Relaxed surfaces of HfPtGe (Pnma)

Miller indices refer to the conventional cell with roughly a = 6.6 Å, b = 4.0 Å, c = 7.6 Å. A slab's termination, or an adsorbate's site, needn't be the most stable one. Unless it was free, the lattice is the bulk crystal's, which may come from another functional.

A (210) slab (16 Ge, 16 Hf and 16 Pt atoms), relaxed in RPBE:
48
Lattice="7.7706 0 0 0 10.4721 0 0 0 24.0196" pbc="T T F"
Ge 4.853 0.476 7.384
Ge 6.803 5.712 7.384
Hf 6.253 3.039 7.838
Hf 5.403 8.275 7.838
Ge 1.022 2.011 7.976
Ge 2.864 7.247 7.976
Pt 7.289 0.002 8.266
Pt 4.366 5.238 8.266
Pt 3.427 2.391 8.431
Pt 0.459 7.627 8.431
Hf 1.456 4.75 8.647
Hf 2.43 9.986 8.647
Hf 5.354 0.687 10.247
Ge 4.846 3.481 10.245
Hf 6.302 5.923 10.247
Ge 6.81 8.717 10.245
Pt 7.356 2.805 10.337
Pt 4.3 8.041 10.337
Pt 0.585 0.21 10.974
Pt 3.301 5.446 10.974
Hf 2.4 2.362 11.054
Hf 1.486 7.598 11.054
Ge 0.873 4.789 11.349
Ge 3.012 10.025 11.349
Ge 6.898 1.388 12.671
Ge 4.758 6.624 12.671
Pt 4.47 0.731 13.046
Hf 5.371 3.815 12.966
Pt 7.186 5.967 13.046
Hf 6.285 9.051 12.966
Pt 0.415 3.372 13.683
Pt 3.471 8.608 13.683
Hf 1.468 0.254 13.773
Ge 2.925 2.696 13.774
Hf 2.417 5.49 13.773
Ge 0.96 7.932 13.774
Hf 6.315 1.428 15.373
Hf 5.341 6.664 15.373
Pt 4.344 3.787 15.589
Pt 7.312 9.023 15.589
Pt 3.404 0.939 15.754
Pt 0.481 6.175 15.754
Ge 6.749 4.166 16.044
Ge 4.907 9.402 16.044
Hf 1.518 3.138 16.182
Hf 2.368 8.374 16.182
Ge 0.968 0.465 16.636
Ge 2.918 5.701 16.636

A (210) slab with CO added as an adsorbate (1 C, 16 Ge, 16 Hf, 1 O and 16 Pt atoms), relaxed in RPBE with the first 24 atoms held:
50
Lattice="7.7706 0 0 0 10.4721 0 0 0 24.0196" pbc="T T F"
Ge 4.853 0.476 6.134
Ge 6.803 5.712 6.134
Hf 6.253 3.039 6.588
Hf 5.403 8.275 6.588
Ge 1.022 2.011 6.726
Ge 2.864 7.247 6.726
Pt 7.289 0.002 7.016
Pt 4.366 5.238 7.016
Pt 3.427 2.391 7.181
Pt 0.459 7.627 7.181
Hf 1.456 4.75 7.397
Hf 2.43 9.986 7.397
Hf 5.354 0.687 8.997
Ge 4.846 3.481 8.995
Hf 6.302 5.923 8.997
Ge 6.81 8.717 8.995
Pt 7.356 2.805 9.087
Pt 4.3 8.041 9.087
Pt 0.585 0.21 9.724
Pt 3.301 5.446 9.724
Hf 2.4 2.362 9.804
Hf 1.486 7.598 9.804
Ge 0.873 4.789 10.099
Ge 3.012 10.025 10.099
Ge 6.907 1.397 11.41
Ge 4.757 6.626 11.421
Hf 5.369 3.817 11.713
Hf 6.288 9.056 11.713
Pt 4.477 0.736 11.792
Pt 7.188 5.976 11.794
Pt 0.416 3.376 12.441
Pt 3.476 8.61 12.432
Hf 1.477 0.273 12.522
Ge 2.921 2.705 12.525
Hf 2.418 5.483 12.528
Ge 0.967 7.945 12.525
Hf 6.305 1.416 14.089
Hf 5.349 6.67 14.12
Pt 4.355 3.786 14.342
Pt 7.311 9.039 14.336
Pt 3.409 0.936 14.493
Pt 0.492 6.205 14.497
Ge 6.779 4.172 14.728
Ge 4.909 9.403 14.803
Hf 2.374 8.374 14.938
Hf 1.533 3.128 15.034
Ge 0.984 0.444 15.397
Ge 2.928 5.7 15.395
C 0.642 3.228 17.109
O 0.201 3.265 18.178

A (210) slab with CO added as an adsorbate (1 C, 16 Ge, 16 Hf, 1 O and 16 Pt atoms), relaxed in RPBE with the first 24 atoms held:
50
Lattice="7.7706 0 0 0 10.4721 0 0 0 24.0196" pbc="T T F"
Ge 4.853 0.476 6.134
Ge 6.803 5.712 6.134
Hf 6.253 3.039 6.588
Hf 5.403 8.275 6.588
Ge 1.022 2.011 6.726
Ge 2.864 7.247 6.726
Pt 7.289 0.002 7.016
Pt 4.366 5.238 7.016
Pt 3.427 2.391 7.181
Pt 0.459 7.627 7.181
Hf 1.456 4.75 7.397
Hf 2.43 9.986 7.397
Hf 5.354 0.687 8.997
Ge 4.846 3.481 8.995
Hf 6.302 5.923 8.997
Ge 6.81 8.717 8.995
Pt 7.356 2.805 9.087
Pt 4.3 8.041 9.087
Pt 0.585 0.21 9.724
Pt 3.301 5.446 9.724
Hf 2.4 2.362 9.804
Hf 1.486 7.598 9.804
Ge 0.873 4.789 10.099
Ge 3.012 10.025 10.099
Ge 4.79 6.591 11.427
Ge 6.858 1.329 11.479
Hf 5.358 3.767 11.682
Hf 6.271 9.053 11.693
Pt 4.418 0.762 11.797
Pt 7.22 5.945 11.815
Pt 0.439 3.284 12.39
Pt 3.463 8.594 12.371
Hf 1.476 0.263 12.479
Hf 2.426 5.495 12.516
Ge 0.952 7.941 12.512
Ge 2.921 2.72 12.579
Hf 5.318 6.813 14.141
Ge 6.765 4.374 14.33
Pt 7.305 9.006 14.337
Hf 6.411 1.573 14.364
Pt 4.329 3.88 14.371
Pt 3.355 1.096 14.602
Pt 0.576 6.272 14.579
Ge 4.904 9.553 14.676
Hf 2.43 8.425 14.901
Hf 1.54 3.327 15.097
Ge 1.02 0.363 15.294
Ge 2.986 5.797 15.441
C 7.417 2.335 16.088
O 0.411 2.91 16.923
